Relaxed point defects in Mg3Sn3Ga10P16 (P-43n)

Each is one defect in a periodic cell, named by the atoms that it adds and removes. Nearby atoms may have rearranged, and its site needn't be the most stable one. Unless it was free, the lattice is the bulk crystal's, which may come from another functional.

Mg in place of one P atom (Ga20Mg7P31Sn6, charge +5), relaxed in r2SCAN:
64
Lattice="11.1973 0 0 0 11.1973 0 0 0 11.1973" pbc="T T T"
Sn 2.808 5.639 0.033
Mg 5.563 8.415 0.016
P 9.74 9.703 1.32
P 7.128 1.358 1.359
P 9.741 4.118 1.358
P 1.375 7.149 1.362
P 4.008 9.869 1.426
P 4.331 4.268 1.486
P 6.972 7.009 1.538
Mg 0.27 2.783 2.567
Sn 5.614 0.021 2.787
Ga 8.279 2.799 2.769
Mg 11.139 5.778 2.788
Ga 2.787 8.355 2.777
Ga 8.356 8.366 2.832
Ga 5.674 5.628 2.899
Ga 10.898 10.708 2.994
Ga 3.31 3.197 3.199
P 9.927 1.424 3.97
P 1.408 9.727 4.127
P 1.478 4.246 4.214
P 7.015 4.203 4.232
P 4.231 7.01 4.163
P 6.968 9.679 4.192
P 4.279 1.498 4.314
P 9.63 7.001 4.269
Ga 8.312 5.611 5.634
Ga 2.975 5.681 5.63
Ga 5.622 8.319 5.592
Mg 2.799 11.167 5.615
Mg 8.407 11.166 5.559
Ga 5.648 2.895 5.666
Sn 11.175 8.342 5.69
Sn 0.007 2.801 5.755
P 7.016 1.503 6.938
P 4.199 4.192 7.006
P 9.651 4.239 7.021
P 1.539 6.907 6.994
P 6.997 7.007 7.003
P 4.23 9.641 6.951
P 1.4 1.332 7.141
P 9.801 9.835 7.12
Ga 8.327 2.815 8.345
Ga 5.597 5.618 8.317
Ga 2.852 8.33 8.333
Sn 5.658 11.139 8.34
Ga 2.825 2.731 8.354
Mg 0.072 5.51 8.441
Ga 8.409 8.403 8.388
Ga 11.193 11.178 8.448
P 9.705 1.341 9.707
P 6.957 4.213 9.651
P 4.218 6.969 9.674
P 1.374 9.722 9.705
P 4.132 1.359 9.761
P 9.862 7.106 9.754
P 7.127 9.779 9.821
P 1.486 3.947 9.911
Ga 10.817 2.995 10.782
Ga 3.004 10.868 10.832
Sn 8.307 5.727 11.092
Mg 5.63 2.757 11.169
Ga 0.016 8.434 11.15
Ga 8.43 11.178 11.183

Mg in place of one P atom (Ga20Mg7P31Sn6, charge -1), loosely relaxed in r2SCAN:
64
Lattice="11.1973 0 0 0 11.1973 0 0 0 11.1973" pbc="T T T"
Ga 8.42 0.043 0.034
Ga 0.038 8.454 0.017
Mg 5.231 3.316 0.508
P 1.525 6.967 1.277
P 1.355 1.35 1.397
P 7.032 1.481 1.374
P 9.814 4.048 1.36
P 4.096 9.82 1.352
P 9.793 9.8 1.398
P 7.062 7.024 1.541
Mg 3.248 5.26 2.447
Ga 5.878 5.271 2.59
Ga 2.848 2.737 2.694
Ga 2.821 8.373 2.732
Ga 11.194 11.168 2.722
Sn 5.609 0.001 2.809
Ga 8.443 2.742 2.811
Mg 0.029 5.545 2.773
Ga 8.448 8.387 2.819
P 1.399 9.766 4.017
P 9.853 1.357 4.101
P 4.27 6.915 4.116
P 4.225 1.518 4.22
P 1.537 4.105 4.226
P 9.719 6.947 4.215
P 7.012 9.66 4.209
P 7.113 4.156 4.258
Mg 2.786 11.191 5.535
Mg 8.386 0.015 5.618
Ga 5.61 2.872 5.592
Ga 2.89 5.567 5.583
Ga 8.357 5.595 5.623
Ga 5.628 8.325 5.59
Sn 0.002 8.412 5.584
Sn 11.127 2.836 5.714
P 1.547 6.99 6.925
P 4.239 9.741 6.949
P 6.961 1.533 7.02
P 4.2 4.171 7.001
P 7.027 7.006 6.987
P 1.362 1.311 7.111
P 9.575 4.235 7.111
P 9.813 9.823 7.13
Mg 0.002 5.642 8.348
Ga 5.606 5.616 8.298
Ga 2.807 8.443 8.299
Ga 2.756 2.732 8.401
Ga 8.403 8.433 8.418
Sn 5.557 0.075 8.487
Ga 8.269 2.842 8.502
Ga 11.171 11.196 8.509
P 4.213 7.062 9.53
P 1.286 4.04 9.693
P 9.753 1.405 9.814
P 6.83 4.234 9.808
P 9.842 7.141 9.802
P 1.413 9.788 9.785
P 7.107 9.828 9.839
P 4.074 1.519 9.966
Sn 3.029 5.356 10.91
Ga 2.712 0.013 11.193
Ga 0.004 2.71 11.179
Sn 8.41 5.621 11.183
Mg 5.596 8.337 11.184

Mg in place of one P atom (Ga20Mg7P31Sn6, charge -3), loosely relaxed in r2SCAN:
64
Lattice="11.1973 0 0 0 11.1973 0 0 0 11.1973" pbc="T T T"
Mg 5.559 8.466 0.009
Ga 2.676 0.138 0.081
Ga 11.151 2.759 0.064
Sn 8.352 5.706 0.082
Ga 8.472 11.177 0.131
Sn 2.996 5.423 0.177
Mg 5.068 3.458 0.785
P 1.4 7.108 1.32
P 7.057 1.482 1.439
P 9.764 4.128 1.437
P 9.81 9.764 1.431
P 4.029 9.887 1.431
P 1.28 1.413 1.484
P 6.938 7.072 1.596
Ga 3.036 2.931 2.569
Ga 5.605 5.287 2.61
Ga 11.128 -0.001 2.761
Mg 0.058 5.623 2.806
Ga 2.76 8.362 2.773
Ga 8.393 8.407 2.832
Sn 5.55 0.042 2.901
Ga 8.398 2.849 2.899
P 4.214 6.811 3.994
P 1.605 4.161 4.124
P 1.347 9.814 4.061
P 9.783 1.381 4.17
P 9.675 6.988 4.235
P 4.22 1.584 4.339
P 7.014 4.23 4.321
P 6.992 9.676 4.257
Ga 5.58 8.136 5.422
Ga 2.866 5.578 5.528
Mg 2.764 0.002 5.579
Sn 0.078 2.847 5.607
Sn 11.16 8.438 5.623
Mg 8.275 0.088 5.739
Ga 5.597 2.916 5.723
Ga 8.341 5.633 5.658
P 4.1 9.413 6.639
P 1.461 6.924 6.921
P 9.722 4.268 6.991
P 6.988 7.028 7.026
P 4.143 4.251 7.074
P 1.418 1.41 7.204
P 6.846 1.568 7.222
P 9.783 9.881 7.169
Ga 2.788 8.352 8.264
Sn 5.043 11.131 8.321
Ga 8.392 2.986 8.39
Ga 5.527 5.686 8.384
Ga 11.17 0.062 8.526
Mg 11.154 5.67 8.452
Ga 8.297 8.549 8.465
Ga 2.726 2.911 8.589
P 4.14 7.073 9.68
P 6.877 4.268 9.819
P 9.748 7.225 9.823
P 1.444 9.855 9.773
P 6.977 10.019 9.836
P 9.719 1.464 9.857
P 1.254 4.182 9.908
Mg 6.6 1.67 10.056
P 4.052 1.791 10.234
Ga 0.054 8.501 11.194

Mg in place of one P atom (Ga20Mg7P31Sn6, charge +2, atomic moments summing to 0.5 μB), loosely relaxed in r2SCAN:
64
Lattice="11.1973 0 0 0 11.1973 0 0 0 11.1973" pbc="T T T"
Mg 5.43 2.955 0.082
P 7.072 1.426 1.337
P 1.539 6.975 1.286
P 4.093 9.825 1.34
P 1.384 1.378 1.382
P 9.821 4.045 1.356
P 9.802 9.781 1.387
P 6.991 7.007 1.494
Mg 3.091 5.349 2.622
Ga 8.426 2.75 2.744
Ga 2.792 8.434 2.71
Ga 11.188 11.17 2.717
Mg 11.167 5.595 2.75
Ga 8.415 8.402 2.812
Sn 5.617 11.185 2.77
Ga 2.692 2.591 2.938
Ga 5.903 5.757 3.08
P 1.386 9.783 4.021
P 9.811 1.356 4.052
P 4.269 1.51 4.227
P 7.058 4.133 4.226
P 4.222 7.012 4.223
P 9.686 6.97 4.197
P 6.994 9.67 4.199
P 1.497 4.175 4.262
Mg 2.794 11.164 5.545
Ga 5.597 2.878 5.639
Ga 8.357 5.615 5.605
Sn 11.181 8.418 5.578
Mg 8.391 11.194 5.607
Sn 11.093 2.759 5.671
Ga 2.883 5.575 5.681
Ga 5.665 8.399 5.669
P 1.524 7.008 6.944
P 6.978 1.529 6.991
P 4.198 4.169 7.021
P 9.626 4.237 7.042
P 7.039 7.003 6.984
P 4.229 9.723 6.988
P 1.372 1.324 7.081
P 9.813 9.82 7.127
Ga 5.622 5.618 8.275
Ga 2.799 8.413 8.346
Sn 5.598 0.047 8.45
Ga 2.737 2.742 8.38
Ga 8.336 2.807 8.439
Mg 0.016 5.639 8.378
Ga 8.413 8.424 8.41
Ga 11.187 11.184 8.48
P 4.241 7.013 9.554
P 1.346 4.053 9.746
P 6.914 4.237 9.704
P 9.796 1.406 9.786
P 9.813 7.117 9.812
P 1.406 9.778 9.789
P 7.132 9.825 9.82
P 4.031 1.429 9.856
Sn 3.082 5.357 11.002
Mg 5.58 8.385 11.139
Ga 8.471 0.016 11.176
Ga 0.005 2.724 11.162
Sn 8.41 5.58 11.183
Ga 0.017 8.436 11.183
Ga 2.718 11.187 11.179

Mg in place of one P atom (Ga20Mg7P31Sn6, charge +4, atomic moments summing to 0.3 μB), relaxed in r2SCAN:
64
Lattice="11.1973 0 0 0 11.1973 0 0 0 11.1973" pbc="T T T"
Sn 2.799 5.624 0.019
Mg 5.576 8.404 0.009
P 9.745 9.731 1.34
P 7.137 1.364 1.366
P 9.775 4.095 1.356
P 1.374 7.138 1.371
P 4.026 9.851 1.419
P 4.31 4.261 1.493
P 6.974 7.004 1.539
Mg 0.379 2.609 2.493
Sn 5.616 0.02 2.79
Ga 8.318 2.806 2.77
Mg 11.152 5.717 2.79
Ga 2.78 8.365 2.783
Ga 8.363 8.374 2.831
Ga 5.66 5.626 2.901
Ga 10.958 10.848 2.921
Ga 3.217 3.114 3.126
P 9.877 1.434 4.028
P 1.401 9.77 4.097
P 1.483 4.238 4.229
P 7.015 4.203 4.22
P 4.216 7.005 4.172
P 9.643 6.993 4.247
P 6.966 9.675 4.2
P 4.281 1.503 4.309
Ga 8.311 5.615 5.618
Ga 2.945 5.664 5.628
Ga 5.613 8.317 5.594
Mg 2.801 11.173 5.609
Mg 8.4 11.17 5.573
Sn 0.002 2.81 5.743
Ga 5.647 2.903 5.659
Sn 11.173 8.37 5.651
P 7.004 1.507 6.956
P 4.196 4.193 7.006
P 9.635 4.237 7.014
P 1.529 6.939 6.978
P 6.996 7.004 7
P 4.225 9.646 6.957
P 1.396 1.338 7.14
P 9.802 9.828 7.124
Ga 5.597 5.614 8.317
Ga 2.845 8.333 8.34
Ga 2.81 2.749 8.364
Ga 8.337 2.812 8.368
Mg 0.026 5.559 8.412
Ga 8.4 8.404 8.393
Sn 5.64 11.151 8.354
Ga 11.193 11.176 8.452
P 9.733 1.348 9.725
P 6.96 4.214 9.661
P 4.218 6.968 9.674
P 1.371 9.721 9.721
P 4.111 1.373 9.776
P 1.448 4.018 9.834
P 9.841 7.122 9.78
P 7.124 9.791 9.821
Ga 10.942 2.899 10.877
Ga 2.987 10.886 10.862
Sn 8.332 5.689 11.127
Mg 5.628 2.762 11.18
Ga 0.006 8.443 11.178
Ga 8.443 11.183 11.181

Mg in place of one P atom (Ga20Mg7P31Sn6, charge -2, atomic moments summing to 0.5 μB), loosely relaxed in r2SCAN:
64
Lattice="11.1973 0 0 0 11.1973 0 0 0 11.1973" pbc="T T T"
Mg 5.562 8.437 0.005
Ga 2.695 0.129 0.076
Ga 11.18 2.775 0.063
Sn 2.976 5.465 0.123
Sn 8.371 5.691 0.076
Ga 8.471 11.192 0.113
Mg 5.052 3.471 0.774
P 1.396 7.123 1.311
P 7.05 1.488 1.428
P 9.78 4.12 1.437
P 9.794 9.776 1.419
P 4.037 9.873 1.416
P 1.324 1.427 1.492
P 6.904 7.002 1.589
Ga 3.043 2.846 2.695
Ga 5.519 5.306 2.728
Ga 11.131 0.006 2.764
Mg 0.064 5.63 2.794
Ga 2.747 8.379 2.763
Ga 8.368 8.386 2.816
Sn 5.564 0.02 2.875
Ga 8.4 2.845 2.882
P 4.189 6.858 4.041
P 1.614 4.184 4.141
P 1.338 9.815 4.057
P 9.783 1.385 4.157
P 9.669 6.983 4.214
P 6.997 9.672 4.248
P 7.004 4.21 4.313
P 4.243 1.539 4.351
Ga 5.59 8.163 5.448
Sn 0.075 2.833 5.598
Ga 2.864 5.597 5.563
Ga 8.332 5.64 5.635
Sn 11.145 8.436 5.612
Mg 2.748 11.179 5.588
Mg 8.284 0.081 5.73
Ga 5.604 2.911 5.734
P 4.115 9.43 6.674
P 1.447 6.938 6.931
P 9.712 4.271 6.971
P 6.996 7.029 7.02
P 4.147 4.246 7.07
P 1.428 1.418 7.199
P 6.856 1.555 7.218
P 9.787 9.883 7.167
Ga 2.776 8.356 8.271
Sn 5.052 11.138 8.339
Ga 8.41 2.965 8.385
Ga 5.539 5.68 8.367
Mg 11.128 5.684 8.445
Ga 11.179 0.064 8.515
Ga 8.299 8.552 8.461
Ga 2.732 2.915 8.586
P 4.148 7.064 9.656
P 6.89 4.273 9.808
P 9.742 7.237 9.832
P 1.45 9.868 9.769
P 6.977 10.007 9.841
P 9.748 1.467 9.858
P 1.248 4.194 9.88
Mg 6.595 1.683 10.052
P 4.053 1.791 10.239
Ga 0.051 8.52 11.187

Sn in place of one Ga atom (Ga19Mg6P32Sn7, charge -1), loosely relaxed in r2SCAN:
64
Lattice="11.1973 0 0 0 11.1973 0 0 0 11.1973" pbc="T T T"
Ga 8.439 0.021 0.003
Mg 5.581 2.822 0.009
Sn 8.355 5.617 0.002
Mg 5.545 8.435 0.02
P 1.125 1.258 1.276
P 7.097 1.391 1.407
P 9.781 4.088 1.376
P 4.389 4.504 1.418
P 1.347 7.176 1.402
P 9.73 9.77 1.383
P 4.044 9.883 1.419
P 6.986 7.049 1.526
Sn 3.19 2.443 2.482
Ga 11.058 11.155 2.707
Ga 8.382 2.811 2.796
Mg 0.086 5.517 2.793
Ga 8.446 8.335 2.795
Ga 2.766 8.46 2.803
Ga 5.649 5.738 2.908
Sn 5.642 11.169 2.889
P 9.774 1.393 4.08
P 1.682 4.09 4.095
P 1.322 9.857 4.073
P 6.984 4.236 4.209
P 9.72 6.918 4.2
P 4.183 7.051 4.21
P 7.051 9.596 4.234
P 4.399 1.382 4.532
Sn 0.047 2.815 5.533
Ga 2.893 5.548 5.536
Ga 8.335 5.609 5.605
Ga 5.611 8.328 5.619
Sn 11.173 8.391 5.598
Mg 8.386 11.192 5.613
Ga 5.661 2.917 5.694
Mg 2.748 11.159 5.665
P 9.704 4.229 6.947
P 1.531 6.942 6.919
P 7.01 1.538 7.017
P 4.192 4.208 7.032
P 7.009 7.004 7.012
P 4.223 9.665 6.986
P 1.35 1.401 7.146
P 9.797 9.812 7.138
Ga 5.602 5.607 8.336
Ga 2.803 8.355 8.329
Sn 5.556 0.046 8.407
Ga 2.763 2.808 8.431
Ga 8.437 2.806 8.357
Mg 0.011 5.602 8.389
Ga 8.386 8.421 8.433
Ga 11.173 0.001 8.483
P 6.998 4.201 9.642
P 4.209 7.02 9.638
P 1.386 9.752 9.746
P 9.754 1.407 9.774
P 9.804 7.12 9.815
P 7.083 9.84 9.822
P 4.019 1.402 9.855
P 1.365 4.091 9.862
Ga 11.099 2.72 11.166
Sn 2.786 5.698 11.192
Ga 11.168 8.491 11.19
Ga 2.633 11.181 11.181

Ga in place of one Mg atom (Ga41Mg11P64Sn12, charge +1), relaxed in r2SCAN:
128
Lattice="11.1973 11.1973 0 11.1973 0 -11.1973 0 11.1973 -11.1973" pbc="T T T"
P 12.603 12.604 -21.002
P 21.012 20.993 -20.967
P 18.17 18.173 -20.857
P 15.423 15.394 -20.847
Ga 11.212 11.232 -19.665
Ga 13.978 13.999 -19.578
Ga 19.582 19.585 -19.58
Ga 16.792 16.792 -19.507
P 12.633 9.874 -18.262
P 9.808 12.579 -18.328
P 12.728 15.429 -18.177
P 18.177 15.371 -18.198
P 15.392 18.198 -18.201
P 20.877 18.184 -18.177
P 18.175 20.857 -18.172
P 15.356 12.665 -18.12
Sn 11.199 8.395 -16.762
Mg 8.384 11.199 -16.801
Ga 13.998 11.198 -16.794
Sn 11.198 13.999 -16.823
Ga 16.781 14.065 -16.762
Ga 14.08 16.807 -16.794
Ga 19.509 16.79 -16.797
Ga 16.794 19.512 -16.795
P 15.366 9.729 -15.473
P 12.737 6.965 -15.417
P 6.973 12.728 -15.416
P 18.182 12.722 -15.416
P 9.673 15.409 -15.414
P 15.391 15.401 -15.39
P 20.862 15.415 -15.423
P 12.731 18.173 -15.414
P 18.198 18.2 -15.397
P 15.417 20.865 -15.42
P 9.803 9.821 -15.266
P 12.632 12.52 -15.33
Ga 16.803 16.8 -14.074
Mg 11.193 5.592 -14
Ga 8.403 8.4 -13.977
Ga 13.982 8.394 -14.015
Sn 5.596 11.195 -13.994
Sn 16.796 11.223 -13.986
Ga 8.381 14.006 -14.01
Ga 14.013 13.98 -13.994
Ga 19.59 14.014 -14.004
Mg 11.196 16.804 -13.999
Ga 14.01 19.585 -14.011
Ga 11.209 11.163 -13.925
P 15.419 6.99 -12.743
P 6.979 15.426 -12.732
P 18.177 15.419 -12.729
P 15.414 18.171 -12.732
P 12.579 4.069 -12.578
P 9.822 7.125 -12.577
P 7.133 9.82 -12.575
P 12.602 9.79 -12.593
P 18.323 9.811 -12.58
P 4.066 12.579 -12.575
P 9.814 12.601 -12.623
P 15.258 12.578 -12.565
P 20.993 12.596 -12.603
P 12.573 15.255 -12.593
P 9.821 18.329 -12.568
P 12.599 20.989 -12.603
Ga 11.192 2.721 -11.206
Sn 8.4 5.598 -11.195
Sn 13.996 5.596 -11.192
Mg 5.603 8.393 -11.211
Mg 16.794 8.396 -11.196
Ga 11.191 8.474 -11.193
Ga 2.715 11.198 -11.21
Ga 8.486 11.196 -11.202
Ga 13.913 11.195 -11.184
Ga 19.684 11.197 -11.19
Ga 11.202 13.909 -11.2
Mg 5.599 13.998 -11.208
Mg 16.801 14.001 -11.197
Sn 8.399 16.796 -11.191
Sn 14.001 16.795 -11.192
Ga 11.201 19.683 -11.194
P 9.822 4.064 -9.82
P 12.579 7.134 -9.819
P 4.068 9.819 -9.831
P 9.795 9.797 -9.795
P 15.269 9.819 -9.817
P 7.116 12.577 -9.809
P 12.601 12.602 -9.794
P 18.323 12.57 -9.817
P 9.819 15.255 -9.823
P 12.574 18.345 -9.8
P 6.974 6.979 -9.669
P 15.418 15.411 -9.665
Ga 11.2 11.197 -8.481
Ga 8.402 2.795 -8.419
Mg 11.191 5.606 -8.41
Ga 2.818 8.418 -8.402
Ga 8.396 8.377 -8.394
Ga 13.985 8.412 -8.408
Sn 5.599 11.165 -8.395
Sn 16.794 11.196 -8.387
Ga 8.411 13.982 -8.407
Ga 14.009 14.006 -8.384
Mg 11.195 16.791 -8.406
Ga 5.604 5.592 -8.323
P 12.573 9.818 -7.131
P 9.823 12.577 -7.134
P 7 4.196 -7
P 4.194 6.992 -7.007
P 9.67 6.977 -6.973
P 6.993 9.661 -6.977
P 15.415 12.732 -6.973
P 12.724 15.417 -6.981
Ga 5.597 2.881 -5.598
Ga 2.885 5.584 -5.602
Ga 8.311 5.604 -5.601
Ga 5.589 8.324 -5.634
Sn 11.2 8.4 -5.594
Mg 8.411 11.198 -5.605
Mg 13.996 11.197 -5.604
Sn 11.203 13.99 -5.595
P 4.197 4.193 -4.195
P 6.983 7.023 -4.196
P 9.816 9.821 -4.066
P 12.581 12.569 -4.066
Ga 5.595 5.599 -2.887
Ga 2.788 2.785 -2.79
Ga 8.415 8.409 -2.788
Ga 11.2 11.196 -2.718

Sn in place of one Ga atom (Ga39Mg12P64Sn13, charge +1), relaxed in r2SCAN:
128
Lattice="11.1973 11.1973 0 11.1973 0 -11.1973 0 11.1973 -11.1973" pbc="T T T"
P 12.527 12.526 -21.07
P 20.977 20.98 -20.996
P 15.496 15.489 -20.939
P 18.174 18.186 -20.865
Ga 11.16 11.158 -19.66
Sn 14.002 14.003 -19.585
Ga 19.582 19.583 -19.577
Ga 16.83 16.833 -19.483
P 12.57 9.812 -18.329
P 9.816 12.58 -18.334
P 18.209 15.396 -18.198
P 15.394 18.21 -18.196
P 20.867 18.173 -18.178
P 18.175 20.862 -18.173
P 15.496 12.652 -18.093
P 12.644 15.5 -18.099
Sn 11.191 8.392 -16.785
Mg 8.391 11.198 -16.8
Mg 13.97 11.159 -16.769
Sn 11.157 13.972 -16.752
Ga 16.834 14.109 -16.758
Ga 14.108 16.831 -16.759
Ga 19.521 16.805 -16.791
Ga 16.804 19.521 -16.787
P 12.737 6.977 -15.419
P 15.428 9.664 -15.414
P 6.973 12.73 -15.419
P 18.181 12.722 -15.41
P 9.649 15.426 -15.404
P 15.395 15.394 -15.382
P 20.861 15.416 -15.42
P 12.728 18.179 -15.408
P 18.203 18.203 -15.391
P 15.415 20.869 -15.419
P 9.814 9.827 -15.267
P 12.58 12.573 -15.256
Ga 16.804 16.805 -14.073
Mg 11.195 5.603 -14.012
Ga 8.414 8.411 -13.983
Ga 14.006 8.392 -14.013
Sn 5.609 11.19 -13.997
Sn 16.794 11.198 -13.984
Ga 8.376 14.006 -14.003
Ga 13.984 13.987 -13.972
Ga 19.582 14.015 -14.01
Mg 11.196 16.798 -13.994
Ga 14.016 19.582 -14.009
Ga 11.192 11.193 -13.906
P 15.42 6.984 -12.74
P 6.979 15.431 -12.733
P 18.174 15.419 -12.728
P 15.415 18.17 -12.728
P 12.575 4.066 -12.584
P 9.825 7.127 -12.577
P 7.134 9.814 -12.57
P 12.603 9.795 -12.601
P 18.329 9.816 -12.571
P 4.065 12.574 -12.582
P 9.795 12.606 -12.601
P 15.259 12.577 -12.569
P 20.98 12.597 -12.611
P 12.573 15.269 -12.573
P 9.817 18.325 -12.574
P 12.593 20.979 -12.615
Ga 11.157 2.74 -11.234
Sn 8.391 5.61 -11.201
Sn 13.969 5.635 -11.231
Mg 5.599 8.393 -11.205
Mg 16.791 8.404 -11.2
Ga 11.19 8.491 -11.203
Ga 2.738 11.159 -11.24
Ga 8.49 11.193 -11.203
Ga 13.91 11.2 -11.192
Ga 19.671 11.197 -11.196
Ga 11.201 13.911 -11.195
Mg 5.629 13.97 -11.239
Mg 16.793 13.998 -11.2
Sn 8.402 16.795 -11.19
Sn 13.999 16.793 -11.191
Ga 11.195 19.673 -11.198
P 9.811 4.066 -9.823
P 12.572 7.143 -9.818
P 4.064 9.817 -9.816
P 9.792 9.796 -9.79
P 15.267 9.824 -9.818
P 7.136 12.575 -9.819
P 12.603 12.604 -9.791
P 18.322 12.573 -9.819
P 9.822 15.259 -9.818
P 12.573 18.329 -9.821
P 6.971 6.98 -9.662
P 15.421 15.414 -9.665
Ga 11.199 11.2 -8.484
Ga 8.398 2.79 -8.414
Mg 11.154 5.634 -8.431
Ga 2.783 8.4 -8.409
Ga 8.393 8.379 -8.389
Ga 13.986 8.422 -8.41
Sn 5.641 11.154 -8.415
Sn 16.793 11.199 -8.389
Ga 8.421 13.984 -8.407
Ga 14.01 14.01 -8.385
Mg 11.198 16.794 -8.404
Ga 5.594 5.598 -8.315
P 12.571 9.818 -7.132
P 9.824 12.576 -7.13
P 7 4.197 -7.006
P 4.191 7 -7.002
P 9.662 6.979 -6.964
P 6.993 9.647 -6.965
P 15.414 12.733 -6.974
P 12.726 15.419 -6.978
Ga 5.597 2.883 -5.602
Ga 2.883 5.594 -5.6
Ga 8.303 5.598 -5.599
Ga 5.596 8.305 -5.598
Sn 11.197 8.403 -5.594
Mg 8.403 11.201 -5.605
Mg 13.995 11.199 -5.607
Sn 11.201 13.996 -5.597
P 4.194 4.191 -4.196
P 7.001 7.003 -4.193
P 9.812 9.822 -4.067
P 12.577 12.569 -4.069
Ga 5.595 5.597 -2.891
Ga 2.788 2.783 -2.8
Ga 8.408 8.409 -2.785
Ga 11.195 11.198 -2.723

Mg in place of one Ga atom (Ga39Mg13P64Sn12, charge -1), relaxed in r2SCAN:
128
Lattice="11.1973 11.1973 0 11.1973 0 -11.1973 0 11.1973 -11.1973" pbc="T T T"
P 12.524 12.522 -21.067
P 20.962 20.971 -20.999
P 15.488 15.483 -20.901
P 18.186 18.204 -20.861
Ga 11.169 11.182 -19.718
Mg 13.983 13.985 -19.616
Ga 19.585 19.587 -19.584
Ga 16.806 16.819 -19.533
P 12.56 9.83 -18.336
P 9.832 12.578 -18.327
P 18.196 15.403 -18.202
P 15.39 18.197 -18.193
P 20.862 18.178 -18.17
P 18.183 20.862 -18.164
P 15.48 12.696 -18.112
P 12.69 15.477 -18.106
Sn 11.198 8.406 -16.798
Mg 8.405 11.21 -16.802
Mg 14.005 11.21 -16.811
Sn 11.198 14.028 -16.789
Ga 16.815 14.06 -16.788
Ga 14.059 16.803 -16.776
Ga 19.508 16.795 -16.799
Ga 16.791 19.51 -16.798
P 12.728 6.981 -15.419
P 15.412 9.671 -15.43
P 6.971 12.723 -15.412
P 18.194 12.732 -15.404
P 9.642 15.413 -15.404
P 15.4 15.39 -15.394
P 20.863 15.426 -15.412
P 12.737 18.186 -15.395
P 18.2 18.203 -15.391
P 15.421 20.866 -15.413
P 9.815 9.825 -15.262
P 12.571 12.576 -15.269
Ga 16.794 16.792 -14.082
Mg 11.206 5.599 -13.992
Ga 8.41 8.41 -13.981
Ga 14.014 8.393 -14.021
Sn 5.59 11.201 -13.98
Sn 16.795 11.199 -14.006
Ga 8.374 14.014 -14.004
Ga 13.986 13.984 -13.994
Ga 19.584 14.007 -14.009
Mg 11.192 16.792 -14.009
Ga 14.008 19.584 -14.007
Ga 11.198 11.208 -13.915
P 15.414 6.991 -12.754
P 6.97 15.418 -12.732
P 18.181 15.425 -12.73
P 15.424 18.177 -12.728
P 12.577 4.072 -12.563
P 9.822 7.13 -12.572
P 7.134 9.819 -12.569
P 12.598 9.794 -12.61
P 18.323 9.814 -12.583
P 4.052 12.568 -12.558
P 9.784 12.601 -12.6
P 15.262 12.576 -12.577
P 20.969 12.594 -12.63
P 12.573 15.265 -12.577
P 9.815 18.316 -12.58
P 12.592 20.963 -12.624
Ga 11.183 2.674 -11.225
Sn 8.409 5.591 -11.188
Sn 14.036 5.601 -11.196
Mg 5.594 8.409 -11.192
Mg 16.79 8.396 -11.209
Ga 11.207 8.478 -11.194
Ga 2.674 11.169 -11.211
Ga 8.478 11.2 -11.184
Ga 13.912 11.195 -11.202
Ga 19.67 11.194 -11.207
Ga 11.191 13.913 -11.2
Mg 5.592 14.01 -11.194
Mg 16.797 13.999 -11.208
Sn 8.386 16.797 -11.193
Sn 13.996 16.799 -11.199
Ga 11.188 19.671 -11.201
P 9.835 4.052 -9.827
P 12.582 7.126 -9.825
P 4.069 9.833 -9.815
P 9.792 9.784 -9.795
P 15.266 9.822 -9.818
P 7.12 12.57 -9.812
P 12.599 12.599 -9.796
P 18.322 12.576 -9.82
P 9.818 15.265 -9.82
P 12.574 18.328 -9.817
P 6.978 6.978 -9.671
P 15.42 15.416 -9.668
Ga 11.193 11.192 -8.482
Ga 8.424 2.782 -8.411
Mg 11.21 5.589 -8.391
Ga 2.785 8.426 -8.414
Ga 8.393 8.373 -8.38
Ga 13.985 8.404 -8.408
Sn 5.602 11.196 -8.355
Sn 16.8 11.192 -8.392
Ga 8.4 13.989 -8.411
Ga 14.008 14.009 -8.387
Mg 11.191 16.799 -8.401
Ga 5.6 5.6 -8.316
P 12.571 9.814 -7.129
P 9.819 12.579 -7.134
P 7.002 4.192 -7.008
P 4.189 7.002 -7.008
P 9.669 6.965 -6.983
P 6.995 9.641 -6.979
P 15.416 12.731 -6.976
P 12.724 15.418 -6.976
Ga 5.6 2.883 -5.596
Ga 2.882 5.601 -5.597
Ga 8.314 5.596 -5.6
Ga 5.598 8.315 -5.603
Sn 11.198 8.381 -5.596
Mg 8.391 11.196 -5.609
Mg 13.996 11.193 -5.602
Sn 11.193 13.994 -5.591
P 4.19 4.19 -4.196
P 6.999 7.002 -4.201
P 9.812 9.817 -4.08
P 12.581 12.572 -4.068
Ga 5.596 5.6 -2.888
Ga 2.783 2.786 -2.772
Ga 8.409 8.406 -2.792
Ga 11.194 11.189 -2.725
